Relaxed structures: P63/mmc Re(0001) on I4/mcm Mo5Ge3(110)

5 cells of Re(0001) on 1 of Mo5Ge3(110), with [1-100] along [001]; the film is strained by +4.0% and +1.1% in the plane and −1.6% along its normal. The learned potential PET-MAD placed the film on the substrate, for up to three pairs of terminations. DFT then relaxed up to 6 Å on each side of the interface, with the rest of the substrate held and the rest of the film rigid, and the same atoms of each slab alone.

The interface (Ge12Mo20Re30), relaxed in r2SCAN+rVV10:
62
Lattice="4.953 0 0 2.4765 6.952 0 0 0 40.32" pbc="T T F"
Ge 3.71 0.004 7.417
Ge 3.71 6.951 7.412
Ge 4.959 3.475 8.378
Mo 2.476 2.094 8.532
Mo 2.477 4.859 8.532
Mo 4.951 1.11 9.515
Mo 4.955 5.843 9.52
Ge 2.473 1.118 10.878
Mo 3.725 3.475 10.852
Mo 6.177 3.477 10.854
Ge 2.478 5.837 10.878
Mo 4.951 1.07 12.231
Mo 4.953 5.882 12.229
Ge 4.953 3.476 13.191
Mo 2.477 2.135 13.272
Mo 2.477 4.817 13.272
Ge 1.238 0 14.332
Ge 3.715 0 14.332
Mo 4.951 2.133 15.389
Mo 4.959 4.821 15.388
Ge 2.47 3.478 15.456
Mo 2.469 1.096 16.457
Mo 2.462 5.864 16.453
Ge 4.937 5.861 17.745
Ge 4.949 1.093 17.753
Mo 1.249 3.48 17.803
Mo 3.722 3.48 17.783
Mo 2.435 0.921 19.357
Mo 2.398 6.025 19.372
Mo 4.959 2.021 20.101
Ge 2.513 3.471 20.138
Mo 5.006 4.941 20.092
Re 3.947 0.63 21.993
Re 3.928 6.324 21.968
Re 1.629 2.066 22.202
Re 4.113 3.481 22.232
Re 6.577 4.864 22.205
Re 4.888 2.037 24.235
Re 4.895 4.892 24.243
Re 2.422 0.661 24.273
Re 2.411 3.465 24.331
Re 2.423 6.264 24.271
Re 4.016 0.694 26.516
Re 1.562 2.073 26.489
Re 4.061 3.468 26.498
Re 6.512 4.859 26.494
Re 4.008 6.245 26.53
Re 2.41 0.681 28.649
Re 4.886 2.071 28.649
Re 2.41 3.461 28.649
Re 4.886 4.852 28.649
Re 2.41 6.242 28.649
Re 4.045 0.683 30.887
Re 1.569 2.074 30.887
Re 4.045 3.464 30.887
Re 6.522 4.855 30.887
Re 4.045 6.245 30.887
Re 2.409 0.685 32.943
Re 4.885 2.076 32.943
Re 2.409 3.466 32.943
Re 4.885 4.857 32.943
Re 2.409 6.247 32.943

The strained slab of P63/mmc Re(0001) alone (Re30), relaxed in r2SCAN+rVV10:
30
Lattice="4.953 0 0 2.4765 6.952 0 0 0 24" pbc="T T F"
Re 4.088 0.688 6.625
Re 1.611 2.078 6.625
Re 4.088 3.469 6.625
Re 6.564 4.86 6.625
Re 4.088 6.25 6.625
Re 2.453 0.684 8.673
Re 4.929 2.075 8.674
Re 2.453 3.465 8.674
Re 4.929 4.856 8.673
Re 2.453 6.246 8.674
Re 4.049 0.703 10.955
Re 1.573 2.093 10.955
Re 4.049 3.484 10.955
Re 6.526 4.874 10.955
Re 4.049 6.264 10.955
Re 2.412 0.691 13.078
Re 4.889 2.082 13.078
Re 2.412 3.472 13.078
Re 4.889 4.862 13.078
Re 2.412 6.253 13.078
Re 4.048 0.694 15.316
Re 1.571 2.084 15.316
Re 4.048 3.475 15.316
Re 6.524 4.865 15.316
Re 4.048 6.256 15.316
Re 2.412 0.696 17.372
Re 4.888 2.086 17.372
Re 2.412 3.477 17.372
Re 4.888 4.867 17.372
Re 2.412 6.258 17.372

The interface (Ge12Mo20Re30), relaxed in r2SCAN+rVV10:
62
Lattice="4.953 0 0 2.4765 6.952 0 0 0 40.32" pbc="T T F"
Ge 3.707 0 7.257
Ge 4.962 3.472 8.024
Mo 2.499 2.094 8.268
Mo 2.456 4.859 8.271
Mo 5.069 1.089 9.184
Mo 4.838 5.86 9.192
Mo 3.731 3.465 10.515
Mo 6.174 3.487 10.519
Ge 2.513 1.117 10.581
Ge 2.438 5.838 10.581
Mo 4.955 1.069 11.902
Mo 4.948 5.884 11.902
Ge 4.953 3.476 12.872
Mo 2.477 2.135 12.953
Mo 2.477 4.817 12.953
Ge 1.238 0 14.013
Ge 3.715 0 14.013
Mo 4.953 2.135 15.072
Mo 4.953 4.817 15.072
Ge 2.477 3.476 15.153
Mo 2.507 1.083 16.138
Mo 2.436 5.878 16.14
Ge 4.986 1.141 17.477
Mo 3.695 3.493 17.516
Mo 6.188 3.472 17.506
Ge 4.904 5.828 17.467
Mo 2.606 1.103 18.787
Mo 2.336 5.863 18.782
Mo 4.978 4.842 19.843
Mo 4.924 2.132 19.87
Ge 2.461 3.489 19.959
Ge 3.705 6.951 20.588
Re 2.531 2.017 22.044
Re 2.549 4.959 22.065
Re 4.955 3.5 22.238
Re 4.854 0.81 22.446
Re 5.096 6.193 22.439
Re 3.359 3.48 24.26
Re 0.932 2.096 24.375
Re 5.893 4.823 24.399
Re 3.346 6.217 24.407
Re 3.302 0.747 24.462
Re 4.961 0.698 26.626
Re 4.931 3.469 26.611
Re 2.489 4.866 26.642
Re 4.968 6.244 26.622
Re 2.477 2.1 26.671
Re 3.342 0.689 28.768
Re 0.866 2.079 28.768
Re 3.342 3.469 28.768
Re 5.819 4.86 28.768
Re 3.342 6.25 28.768
Re 4.978 0.691 31.006
Re 2.501 2.082 31.006
Re 4.978 3.472 31.006
Re 2.501 4.863 31.006
Re 4.978 6.253 31.006
Re 3.341 0.693 33.063
Re 0.865 2.084 33.063
Re 3.341 3.474 33.063
Re 5.818 4.865 33.063
Re 3.341 6.255 33.063

The interface (Ge12Mo20Re30), relaxed in r2SCAN+rVV10:
62
Lattice="4.953 0 0 2.4765 6.952 0 0 0 38.4" pbc="T T F"
Ge 4.96 3.475 6.579
Mo 2.48 2.276 6.859
Mo 2.482 4.679 6.861
Mo 4.955 1.153 7.757
Mo 4.956 5.801 7.761
Mo 3.724 3.475 9.042
Mo 6.177 3.477 9.041
Ge 2.473 1.099 9.069
Ge 2.476 5.855 9.069
Mo 4.951 1.083 10.399
Mo 4.954 5.869 10.398
Mo 2.477 2.139 11.45
Ge 4.952 3.477 11.403
Mo 2.477 4.812 11.45
Ge 1.238 0 12.526
Ge 3.715 0 12.526
Mo 4.953 2.135 13.585
Mo 4.953 4.817 13.585
Ge 2.477 3.476 13.666
Mo 2.49 1.065 14.626
Mo 2.464 5.888 14.628
Ge 4.963 1.153 16.008
Mo 1.249 3.475 16.037
Mo 3.711 3.478 16.042
Ge 4.952 5.8 16.006
Mo 2.47 5.825 17.249
Mo 2.5 1.125 17.253
Mo 4.966 2.204 18.511
Ge 2.495 3.473 18.54
Mo 4.989 4.743 18.511
Ge 3.733 0.016 19.21
Ge 3.732 6.929 19.198
Re 2.609 2.055 20.749
Re 2.607 4.9 20.728
Re 5.008 3.479 20.982
Re 5.034 0.818 21.23
Re 5.027 6.14 21.235
Re 3.408 3.472 23.003
Re 3.375 0.742 23.183
Re 0.996 2.116 23.159
Re 5.957 4.827 23.152
Re 3.378 6.208 23.179
Re 5.028 0.707 25.374
Re 2.549 2.092 25.409
Re 4.97 3.48 25.352
Re 2.543 4.864 25.415
Re 5.026 6.251 25.369
Re 3.4 0.694 27.521
Re 0.923 2.085 27.521
Re 3.4 3.475 27.521
Re 5.877 4.865 27.521
Re 3.4 6.256 27.521
Re 5.036 0.697 29.759
Re 2.559 2.088 29.759
Re 5.036 3.478 29.759
Re 2.559 4.868 29.759
Re 5.036 6.259 29.759
Re 3.399 0.699 31.815
Re 0.923 2.09 31.815
Re 3.399 3.48 31.815
Re 5.876 4.87 31.815
Re 3.399 6.261 31.815
